Relaxed structures from a DFT study of these cases:
- an O vacancy with added N near the interface of amorphous HfO2 on amorphous InGa3Zn2O8
- an O vacancy near the interface of amorphous HfO2 on amorphous InGa3Zn2O8

They can include metastable forms and reference structures, such as a clean host or a free molecule. Learned potentials proposed many of the starting structures, and made any amorphous part.

A periodic cell (Ga30Hf40In10NO159Zn20, charge +3, net moment 2 μB), relaxed in r2SCAN:
260
Lattice="11 0 0 0 11 0 0 0 25.96" pbc="T T T"
O 6.374 8.364 -0.001
Ga 0.913 4.908 0.18
O 0.656 1.435 0.493
Ga 1.876 9.394 0.572
O 4.591 5.747 0.738
O 4.46 10.942 0.652
O 0.614 8.071 0.823
O 3.503 8.46 0.908
Zn 4.883 1.854 0.963
O 10.338 5.867 0.959
In 9.733 2.413 1.051
O 7.755 9.943 1.351
O 1.91 5.592 1.644
O 7.29 5.854 1.725
Zn 7.342 0.82 1.802
Zn 7.188 7.953 1.793
In 9.835 9.825 1.897
O 1.057 10.385 1.947
Zn 5.793 4.57 2.019
O 3.262 1.959 2.119
O 6.301 2.617 2.123
Ga 4.623 9.766 2.107
Ga 1.467 1.328 2.212
Zn 2.754 3.847 2.346
Ga 0.565 6.813 2.297
In 3.543 6.801 2.433
O 9.154 7.78 2.373
O 9.381 0.878 2.522
O 9 3.695 2.516
O 0.896 3.148 2.601
Ga 9.021 5.566 2.552
O 5.372 8.085 2.804
O 5.868 0.049 3.081
O 1.755 7.867 3.24
O 4.24 4.744 3.292
O 3.404 10.147 3.437
Zn 7.618 2.946 3.574
O 10.718 5.771 3.589
Zn 4.112 0.992 3.684
Ga 1.545 9.705 3.719
O 1.234 0.741 4.095
Ga 0.437 4.14 4.109
O 10.373 9.637 4.061
O 8.298 5.991 4.314
In 9.163 7.899 4.538
In 10.144 0.815 4.559
Ga 6.818 10.601 4.577
O 3.75 6.89 4.661
Ga 5.602 7.799 4.661
O 7.205 8.828 4.73
O 8.123 0.845 5.106
O 10.41 2.95 5.109
O 6.784 3.5 5.143
Ga 3.785 5.012 5.101
O 1.951 4.615 5.155
O 3.751 1.875 5.29
Ga 7.399 5.134 5.635
O 1.749 9.415 5.591
O 6.006 6.329 5.689
Ga 2.862 8.012 5.824
O 5.949 0.145 6.122
In 1.992 1.106 6.081
Zn 5.246 2.698 6.114
O 4.647 8.629 6.298
O 9.87 7.797 6.508
O 10.849 0.301 6.624
Zn 0.089 9.289 6.615
O 4.349 4.369 6.764
Ga 7.554 0.993 6.906
Ga 10.564 3.19 6.926
Zn 1.716 5.028 7.081
O 2.139 7.096 7.221
Ga 4.748 10.269 7.16
O 10.795 4.958 7.341
O 1.265 2.584 7.383
O 8.142 5.178 7.36
Zn 5.803 7.211 7.353
O 3.071 10.934 7.52
O 6.416 2.254 7.642
Ga 9.614 6.355 7.615
O 9.207 2.2 7.735
O 8.315 10.676 8.029
Ga 10.003 0.472 8.357
O 7.261 7.654 8.482
In 7.794 3.538 8.729
Ga 4.41 4.432 8.687
O 0.322 9.77 8.653
O 4.677 6.489 8.761
O 5.65 10.288 8.783
O 2.55 4.905 8.897
Ga 2.911 6.953 8.866
Ga 2.141 10.334 9.003
Ga 7.395 9.363 9.117
Zn 1.947 2.631 9.188
Zn 5.534 1.366 9.278
O 4.01 2.686 9.395
O 10.072 6.902 9.382
O 6.125 4.517 9.675
O 3.245 8.979 9.671
Ga 10.555 8.633 9.979
O 2.002 0.801 10.088
O 7.265 1.869 10.099
In 6.319 6.627 10.209
O 9.976 0.915 10.253
O 1.849 6.875 10.33
O 0.598 3.511 10.372
O 8.871 9.337 10.384
O 8.783 4.149 10.623
Ga 4.776 9.826 10.61
Ga 1.492 5.08 10.796
O 6.352 8.83 10.812
Ga 9.444 5.869 10.855
O 5.03 0.575 11.078
Ga 8.276 0.72 11.103
Zn 0.687 0.166 11.319
O 0.783 9.192 11.285
In 3.757 2.172 11.528
Zn 6.924 3.375 11.493
O 8.002 6.765 11.489
Ga 2.363 8.201 11.551
In 10.181 2.767 11.679
O 2.836 4.153 11.708
O 4.897 6.534 11.756
O 10.952 5.812 11.911
Ga 8.027 8.633 12.091
O 3.848 9.176 12.222
O 8.201 2.121 12.535
Ga 4.177 5.064 12.485
O 7.954 10.597 12.524
O 5.337 3.558 12.617
O 10.984 1.012 12.87
O 2.216 6.871 12.885
O 2.95 0.987 12.999
Zn 5.278 7.92 13.026
O 9.759 8.392 13.067
Hf 0.102 6.957 13.643
O 7.023 8.241 13.647
Zn 9.902 10.229 13.602
O 10.674 3.645 13.735
N 0.912 3.391 13.816
Zn 3.894 10.337 13.782
Hf 7.307 0.951 14.14
Hf 1.543 1.209 14.4
O 4.078 5.334 14.357
Zn 7.886 6.836 14.538
O 1.323 8.438 14.536
O 9.613 5.982 14.647
O 7.198 4.88 14.817
Hf 2.902 7.022 14.802
O 5.707 2.029 14.929
O 4.541 8.18 14.878
O 5.63 10.614 14.926
Hf 5.464 3.991 14.999
O 0.116 10.719 15.083
O 8.457 10.725 15.143
O 8.545 2.302 15.223
O 1.204 5.89 15.197
O 2.733 10.756 15.408
O 3.011 2.393 15.563
Hf 9.103 4.248 15.58
O 0.444 1.97 15.983
Hf 9.733 0.918 16.219
Hf 4.445 0.876 16.257
Hf 5.988 8.925 16.261
Hf 1.085 9.438 16.348
O 7.612 7.569 16.393
O 2.407 7.661 16.739
O 10.635 7.929 16.761
O 10.853 4.243 16.868
O 5.428 4.169 16.974
Hf 0.747 6.225 17.137
Hf 1.786 2.98 17.155
O 8.321 4.633 17.328
O 4.636 9.952 17.412
O 5.249 7.397 17.509
O 5.903 1.305 17.612
O 10.153 10.381 17.566
Hf 6.715 5.885 17.817
Hf 8.916 8.505 17.837
O 7.297 9.785 17.828
O 3.424 1.925 17.978
O 9.366 1.912 17.951
O 2.121 4.863 18.002
O 2.054 10.089 17.983
Hf 3.522 8.259 18.423
O 0.923 1.882 18.647
Hf 5.272 2.977 18.782
Hf 10.066 3.731 18.851
O 10.681 5.797 18.879
O 8.061 6.957 18.874
O 1.552 7.591 19.067
Hf 6.48 0.14 19.289
Hf 10.116 0.529 19.304
Hf 2.674 0.53 19.402
O 5.954 4.947 19.374
O 10.024 8.457 19.573
O 3.747 6.577 19.684
O 6.921 2.23 19.781
O 4.671 1.005 19.999
O 8.716 4.543 20.025
Hf 1.753 5.71 19.976
O 3.42 9.562 20.052
O 8.392 10.878 20.123
O 0.646 3.989 20.316
O 0.772 10.843 20.259
O 4.193 3.5 20.419
O 9.825 2.18 20.521
Hf 9.416 6.471 20.458
Hf 0.808 8.809 20.591
O 6.188 9.818 20.916
O 2.375 1.685 21.149
Hf 4.73 5.399 21.147
Hf 7.705 3.299 21.345
O 0.363 6.807 21.317
O 8.125 7.705 21.412
Hf 0.564 2.375 21.572
O 2.644 5.606 21.763
Hf 8.099 9.656 21.849
O 6.633 4.93 21.923
Hf 4.404 9.095 21.859
Hf 4.25 2.074 22.011
O 5.322 7.222 22.019
O 10.27 9.495 21.966
O 2.308 8.47 22.067
O 9.093 5.533 22.351
O 4.25 0.01 22.517
O 6.28 2.183 22.483
O 4.274 4.021 22.889
Hf 7.243 6.664 22.946
O 8.746 2.814 23.012
Hf 1.689 6.817 23.104
O 0.536 3.518 23.174
O 0.44 0.981 23.27
O 7.221 8.721 23.512
O 8.689 10.793 23.505
Hf 10.673 10.2 23.776
Hf 9.674 4.427 23.935
O 3.218 1.771 24.034
O 0.404 8.27 23.994
O 4.285 8.954 24.018
Hf 7.16 2.19 24.413
O 3.161 6.377 24.407
O 0.359 5.836 24.502
O 5.855 5.965 24.473
O 6.117 0.328 24.639
O 8.604 6.487 24.644
Hf 3.983 10.904 24.561
Hf 1.319 2.194 24.716
Hf 4.195 4.489 24.785
O 1.971 10.412 25.016
O 8.086 3.905 25.14
Hf 7.528 9.978 25.183
O 5.474 3.01 25.39
Hf 10.251 7.4 25.414
Hf 4.691 7.488 25.355
O 2.39 3.843 25.544
O 9.63 9.422 25.511
O 10.731 3.532 25.555
Zn 7.277 5.509 25.817
O 8.232 1.232 25.904

A periodic cell (Ga30Hf40In10NO159Zn20, charge +1), relaxed in r2SCAN:
260
Lattice="11 0 0 0 11 0 0 0 25.96" pbc="T T T"
Ga 0.907 4.922 0.12
O 0.671 1.46 0.481
Ga 1.855 9.427 0.561
O 4.465 10.951 0.648
O 4.579 5.764 0.738
Zn 4.898 1.86 0.941
O 10.347 5.899 0.926
O 0.483 8.198 0.881
O 3.468 8.47 0.894
In 9.767 2.419 1.049
O 7.786 9.943 1.317
O 1.897 5.609 1.591
O 7.272 5.844 1.704
Zn 7.372 0.819 1.772
Zn 7.168 7.959 1.755
In 9.853 9.786 1.875
Zn 5.775 4.567 1.982
O 1.101 10.425 1.964
O 3.272 1.972 2.107
O 6.303 2.62 2.116
Ga 4.622 9.771 2.094
Ga 1.481 1.335 2.208
Zn 2.735 3.859 2.296
Ga 0.559 6.816 2.268
In 3.541 6.797 2.419
O 9.091 7.742 2.396
O 9.408 0.864 2.505
O 9.003 3.709 2.497
Ga 9.004 5.589 2.543
O 0.894 3.146 2.606
O 5.36 8.082 2.796
O 5.887 0.049 3.053
O 1.772 7.864 3.189
O 4.218 4.729 3.272
O 3.432 10.154 3.452
Zn 7.613 2.97 3.558
O 10.72 5.772 3.565
Zn 4.133 1.009 3.676
Ga 1.578 9.698 3.713
O 10.362 9.607 4.034
O 1.246 0.735 4.116
Ga 0.418 4.137 4.112
O 8.305 5.947 4.334
In 10.149 0.781 4.551
In 9.138 7.878 4.551
Ga 6.816 10.591 4.56
O 3.739 6.856 4.658
Ga 5.589 7.777 4.658
O 7.187 8.814 4.73
O 8.129 0.816 5.098
O 10.409 2.926 5.107
Ga 3.758 4.97 5.086
O 6.792 3.466 5.156
O 1.925 4.6 5.164
O 3.748 1.923 5.262
O 1.727 9.332 5.561
Ga 7.4 5.102 5.661
O 6.008 6.303 5.681
Ga 2.86 7.963 5.843
O 5.921 0.157 6.082
In 1.997 1.154 6.085
Zn 5.246 2.69 6.147
O 4.645 8.605 6.279
O 9.839 7.755 6.52
O 10.854 0.264 6.622
Zn 0.092 9.231 6.604
O 4.31 4.353 6.767
Ga 7.54 0.985 6.894
Ga 10.537 3.168 6.933
Zn 1.713 4.994 7.115
Ga 4.752 10.252 7.136
O 2.135 7.059 7.242
O 10.783 4.94 7.308
O 1.25 2.592 7.411
O 8.138 5.121 7.385
Zn 5.769 7.173 7.35
O 3.055 10.888 7.442
Ga 9.592 6.315 7.643
O 6.402 2.217 7.676
O 9.174 2.165 7.716
O 8.284 10.62 7.963
Ga 9.968 0.408 8.318
O 7.244 7.614 8.457
O 0.346 9.629 8.594
Ga 4.381 4.405 8.704
In 7.801 3.491 8.807
O 4.64 6.478 8.756
O 5.64 10.251 8.755
O 2.533 4.908 8.94
Ga 2.889 6.989 8.912
Ga 2.126 10.268 8.93
Ga 7.382 9.33 9.093
Zn 5.538 1.359 9.321
Zn 1.844 2.55 9.274
O 3.971 2.674 9.432
O 10.092 6.803 9.421
O 6.098 4.507 9.617
O 3.236 8.919 9.595
O 2.021 0.716 10.01
Ga 10.557 8.573 9.961
O 9.998 0.743 10.155
O 7.268 1.863 10.178
In 6.291 6.582 10.187
O 8.855 9.203 10.326
O 0.514 3.512 10.408
O 1.787 6.854 10.372
Ga 4.737 9.781 10.579
O 8.735 4.112 10.717
Ga 1.518 5.013 10.739
O 6.322 8.794 10.789
Ga 9.423 5.81 10.898
O 4.988 0.526 11.039
Zn 0.611 0.172 11.222
Ga 8.434 0.833 11.164
O 0.748 9.2 11.266
O 7.958 6.712 11.469
In 3.774 2.147 11.575
Zn 7.005 3.372 11.607
Ga 2.282 8.185 11.61
O 4.843 6.522 11.726
O 2.787 4.117 11.791
Ga 8 8.592 12.014
O 10.871 5.552 12.061
O 3.796 9.149 12.187
In 10.373 3.139 12.255
Ga 4.162 5.053 12.499
O 8.055 10.57 12.49
O 0.54 1.434 12.577
O 8.313 2.109 12.617
O 5.344 3.572 12.594
O 2.128 6.853 12.92
Zn 5.271 7.899 12.997
O 9.736 8.213 13.008
O 3.202 1.023 13.187
O 7.032 8.204 13.599
Hf 0.087 6.871 13.722
Zn 9.7 9.921 13.78
Zn 3.901 10.262 13.823
Hf 7.282 0.919 14.166
Hf 1.565 1.359 14.335
O 4.066 5.403 14.352
Zn 7.805 6.737 14.516
N 10.604 2.906 14.612
O 9.564 5.859 14.62
O 1.294 8.478 14.551
O 0.092 10.803 14.749
O 5.682 2.011 14.848
O 1.018 3.286 14.769
Hf 2.882 7.098 14.826
O 4.517 8.271 14.826
O 7.082 4.879 14.941
O 5.689 10.604 14.99
Hf 5.31 3.945 15.071
O 8.509 10.74 15.165
O 8.277 2.287 15.304
O 1.204 5.946 15.265
O 2.776 10.783 15.425
O 3.302 2.633 15.583
Hf 9.068 4.178 15.627
Hf 9.853 1.114 15.988
Hf 4.44 0.93 16.203
Hf 5.998 8.932 16.301
Hf 1.074 9.687 16.275
O 0.897 1.33 16.395
O 7.627 7.586 16.358
O 2.426 7.738 16.742
O 10.643 7.985 16.7
O 10.888 4.227 16.93
Hf 1.769 3.059 16.984
O 5.396 4.188 17.033
Hf 0.782 6.335 17.193
O 8.361 4.616 17.44
O 10.185 10.444 17.404
O 5.244 7.383 17.477
O 4.675 9.954 17.518
O 5.863 1.345 17.58
O 9.445 1.995 17.795
Hf 6.753 5.874 17.801
Hf 8.954 8.548 17.775
O 7.307 9.803 17.772
O 3.348 1.948 17.948
O 2.134 4.911 18.04
O 2.019 10.091 18.019
Hf 3.527 8.301 18.417
Hf 5.214 2.993 18.77
Hf 10.095 3.768 18.844
O 8.091 6.997 18.837
O 0.858 2.061 18.852
O 10.693 5.841 18.89
O 1.561 7.588 19.045
Hf 10.111 0.598 19.136
Hf 6.441 0.138 19.206
Hf 2.618 0.605 19.366
O 5.975 4.96 19.386
O 10.057 8.51 19.515
O 6.888 2.235 19.732
O 3.781 6.648 19.711
O 4.633 1.041 19.968
Hf 1.766 5.717 19.982
O 8.386 10.893 20.016
O 8.755 4.606 20.095
O 3.334 9.597 20.076
O 0.698 10.919 20.241
O 4.158 3.543 20.414
O 0.595 4.087 20.436
O 9.724 2.203 20.456
Hf 9.432 6.528 20.453
Hf 0.843 8.873 20.526
O 6.159 9.837 20.844
Hf 4.763 5.436 21.131
O 2.377 1.675 21.177
Hf 7.698 3.292 21.262
O 0.383 6.881 21.302
Hf 0.529 2.337 21.449
O 8.094 7.749 21.369
O 2.671 5.653 21.77
Hf 4.388 9.123 21.832
Hf 8.085 9.704 21.765
O 6.667 4.962 21.923
O 10.252 9.484 21.929
Hf 4.245 2.093 21.984
O 5.319 7.255 22.023
O 2.298 8.527 22.077
O 9.13 5.674 22.424
O 4.285 0.028 22.512
O 6.276 2.198 22.461
O 8.75 2.818 22.937
O 4.289 4.036 22.878
Hf 7.244 6.716 22.938
O 0.525 3.462 23.127
Hf 1.687 6.866 23.07
O 0.433 0.968 23.232
O 7.168 8.793 23.449
O 8.661 10.833 23.441
Hf 10.637 10.21 23.716
Hf 9.726 4.383 23.834
O 3.229 1.784 24.021
O 0.43 8.309 24.01
O 4.26 8.972 24.006
Hf 7.168 2.231 24.372
O 3.133 6.391 24.414
O 0.339 5.854 24.456
O 5.831 5.995 24.465
Hf 3.996 10.924 24.548
O 6.123 0.371 24.648
Hf 1.319 2.178 24.667
O 8.513 6.687 24.699
Hf 4.19 4.508 24.759
O 8.09 3.977 25.026
O 1.991 10.461 25.025
Hf 7.522 9.985 25.131
Hf 4.663 7.506 25.333
O 5.487 3.046 25.386
Hf 10.236 7.418 25.376
O 9.602 9.454 25.444
O 10.724 3.545 25.523
O 2.381 3.848 25.508
Zn 7.287 5.538 25.785
O 8.244 1.299 25.886
O 6.327 8.417 25.947

A periodic cell (Ga30Hf40In10NO159Zn20, charge +2, net moment 1 μB), relaxed in r2SCAN:
260
Lattice="11 0 0 0 11 0 0 0 25.96" pbc="T T T"
Ga 0.915 4.907 0.17
O 0.658 1.437 0.486
Ga 1.874 9.394 0.566
O 4.59 5.749 0.741
O 4.458 10.943 0.652
O 0.599 8.082 0.826
O 3.499 8.458 0.904
Zn 4.882 1.855 0.959
In 9.735 2.414 1.047
O 10.339 5.868 0.954
O 7.754 9.941 1.346
O 1.909 5.592 1.637
O 7.287 5.852 1.724
Zn 7.343 0.819 1.795
Zn 7.184 7.952 1.789
In 9.834 9.819 1.887
O 1.06 10.388 1.943
Zn 5.789 4.568 2.014
O 3.261 1.96 2.119
O 6.299 2.615 2.122
Ga 4.621 9.767 2.104
Ga 1.465 1.328 2.207
Zn 2.751 3.848 2.343
Ga 0.561 6.81 2.29
In 3.541 6.802 2.43
O 9.146 7.776 2.374
O 9.384 0.875 2.516
O 8.996 3.693 2.514
O 0.895 3.148 2.599
Ga 9.017 5.565 2.551
O 5.37 8.087 2.803
O 5.866 0.05 3.078
O 1.752 7.866 3.231
O 4.236 4.747 3.291
O 3.402 10.145 3.435
Zn 7.617 2.94 3.577
O 10.715 5.768 3.584
Zn 4.107 0.991 3.686
Ga 1.542 9.704 3.714
O 10.368 9.635 4.049
O 1.232 0.74 4.093
Ga 0.434 4.138 4.108
O 8.295 5.988 4.316
In 9.158 7.899 4.537
In 10.14 0.809 4.557
Ga 6.814 10.607 4.577
O 3.746 6.896 4.659
Ga 5.597 7.805 4.662
O 7.202 8.833 4.727
O 8.115 0.857 5.096
O 10.409 2.944 5.102
O 6.767 3.505 5.135
O 1.948 4.619 5.149
Ga 3.782 5.018 5.099
O 3.741 1.874 5.291
Ga 7.392 5.133 5.637
O 1.741 9.412 5.583
O 6.002 6.334 5.688
Ga 2.862 8.018 5.828
O 5.942 0.153 6.117
In 1.984 1.102 6.088
Zn 5.233 2.701 6.121
O 4.647 8.637 6.294
O 9.866 7.793 6.502
O 10.841 0.298 6.625
Zn 0.092 9.281 6.627
O 4.336 4.374 6.763
Ga 7.548 1.006 6.905
Ga 10.554 3.184 6.923
Zn 1.713 5.024 7.08
O 2.135 7.1 7.219
Ga 4.749 10.276 7.167
O 10.788 4.958 7.306
O 1.259 2.589 7.382
O 8.135 5.175 7.359
Zn 5.796 7.212 7.355
O 3.063 10.922 7.517
O 6.405 2.261 7.643
Ga 9.609 6.349 7.611
O 9.186 2.2 7.715
O 8.304 10.668 8.006
Ga 9.983 0.469 8.358
O 7.251 7.659 8.48
O 0.335 9.742 8.636
In 7.792 3.54 8.746
Ga 4.397 4.434 8.694
O 4.667 6.497 8.759
O 5.648 10.301 8.785
O 2.54 4.92 8.893
Ga 2.903 6.965 8.869
Ga 2.138 10.325 9.011
Ga 7.4 9.368 9.123
Zn 1.915 2.621 9.206
Zn 5.526 1.379 9.291
O 3.991 2.692 9.398
O 10.081 6.881 9.372
O 6.108 4.527 9.668
O 3.254 8.976 9.669
Ga 10.571 8.616 9.973
O 1.999 0.797 10.084
O 7.258 1.887 10.099
O 9.973 0.901 10.223
In 6.307 6.634 10.212
O 1.83 6.886 10.327
O 0.569 3.516 10.366
O 8.884 9.294 10.361
O 8.756 4.162 10.63
Ga 4.775 9.836 10.616
Ga 1.479 5.079 10.776
Ga 9.43 5.873 10.85
O 6.352 8.843 10.808
O 5.01 0.588 11.082
Ga 8.315 0.806 11.136
Zn 0.625 0.203 11.275
O 0.794 9.212 11.264
In 3.741 2.186 11.547
Zn 6.904 3.391 11.505
O 7.992 6.77 11.486
Ga 2.36 8.209 11.556
O 2.821 4.166 11.698
O 4.89 6.547 11.761
In 10.214 2.942 11.872
O 10.94 5.798 11.912
Ga 8.043 8.643 12.076
O 3.843 9.187 12.227
Ga 4.145 5.087 12.493
O 7.998 10.604 12.505
O 8.116 2.13 12.568
O 5.311 3.581 12.62
O 10.967 0.989 12.865
O 2.227 6.864 12.877
O 2.953 1.015 13.038
Zn 5.282 7.94 13.029
O 9.776 8.387 13.041
Hf 0.107 6.957 13.638
O 7.034 8.253 13.631
Zn 9.897 10.229 13.575
Zn 3.849 10.362 13.782
N 10.674 3.559 13.906
O 0.972 3.295 13.994
Hf 7.281 0.926 14.151
Hf 1.474 1.286 14.375
O 4.077 5.34 14.366
Zn 7.871 6.835 14.527
O 1.348 8.455 14.515
O 9.603 6.003 14.623
O 7.206 4.873 14.821
Hf 2.908 7.029 14.802
O 5.683 2.022 14.917
O 4.558 8.165 14.886
O 5.604 10.608 14.933
Hf 5.465 3.986 14.989
O 0.078 10.712 15.065
O 8.501 2.266 15.246
O 1.198 5.922 15.194
O 8.423 10.683 15.154
O 2.716 10.779 15.419
Hf 9.156 4.22 15.499
O 3.035 2.421 15.596
O 0.475 1.834 16.123
Hf 4.416 0.887 16.245
Hf 9.697 0.884 16.226
Hf 5.991 8.924 16.271
Hf 1.112 9.474 16.315
O 7.619 7.561 16.39
O 2.42 7.674 16.736
O 10.652 7.948 16.749
O 10.892 4.224 16.854
O 5.454 4.157 16.969
Hf 0.755 6.236 17.13
Hf 1.781 2.975 17.163
O 8.399 4.607 17.339
O 4.635 9.934 17.432
O 5.267 7.382 17.51
O 5.89 1.296 17.61
O 10.127 10.38 17.592
Hf 6.762 5.861 17.788
Hf 8.932 8.505 17.825
O 7.3 9.777 17.833
O 3.417 1.922 17.999
O 9.355 1.907 17.955
O 2.129 4.878 18.009
O 2.04 10.096 17.994
Hf 3.536 8.256 18.417
O 0.927 1.894 18.726
Hf 5.274 2.976 18.769
Hf 10.006 3.755 18.791
O 10.671 5.812 18.858
O 8.073 6.956 18.864
O 1.56 7.587 19.062
Hf 6.475 0.134 19.279
Hf 10.119 0.549 19.31
Hf 2.66 0.535 19.409
O 5.962 4.949 19.354
O 10.03 8.451 19.573
O 3.76 6.585 19.688
O 6.919 2.228 19.772
O 4.67 0.998 20.01
O 8.702 4.562 20.029
Hf 1.754 5.708 19.966
O 3.406 9.554 20.059
O 8.387 10.883 20.126
O 0.618 4.021 20.319
O 0.765 10.845 20.281
O 4.202 3.5 20.412
O 9.788 2.199 20.531
Hf 9.424 6.476 20.451
Hf 0.82 8.809 20.573
O 6.183 9.807 20.909
Hf 4.743 5.398 21.125
O 2.377 1.692 21.167
Hf 7.721 3.283 21.331
O 0.369 6.813 21.314
O 8.119 7.701 21.404
Hf 0.56 2.402 21.534
O 2.651 5.603 21.756
Hf 8.098 9.653 21.837
O 6.644 4.924 21.915
Hf 4.403 9.09 21.852
Hf 4.257 2.068 21.997
O 5.325 7.217 22.022
O 10.263 9.485 21.962
O 2.308 8.47 22.073
O 9.104 5.542 22.357
O 4.254 0.004 22.517
O 6.288 2.176 22.48
O 4.279 4.013 22.882
Hf 7.243 6.658 22.937
O 8.744 2.813 23.019
Hf 1.69 6.815 23.089
O 0.531 3.515 23.165
O 0.432 0.981 23.262
O 7.219 8.719 23.508
O 8.682 10.793 23.498
Hf 10.667 10.201 23.76
Hf 9.676 4.423 23.928
O 3.221 1.767 24.038
O 0.407 8.271 23.992
O 4.285 8.951 24.017
Hf 7.162 2.193 24.409
O 3.16 6.372 24.403
O 0.36 5.836 24.497
O 5.853 5.96 24.472
O 6.117 0.328 24.641
O 8.599 6.495 24.647
Hf 3.984 10.902 24.556
Hf 1.316 2.187 24.699
Hf 4.194 4.485 24.771
O 1.974 10.412 25.014
O 8.086 3.907 25.14
Hf 7.526 9.973 25.173
Hf 4.689 7.483 25.348
O 5.476 3.012 25.39
Hf 10.252 7.4 25.403
O 2.389 3.842 25.535
O 9.626 9.422 25.504
O 10.732 3.531 25.55
Zn 7.276 5.511 25.814
O 8.234 1.236 25.902
O 6.37 8.362 25.957
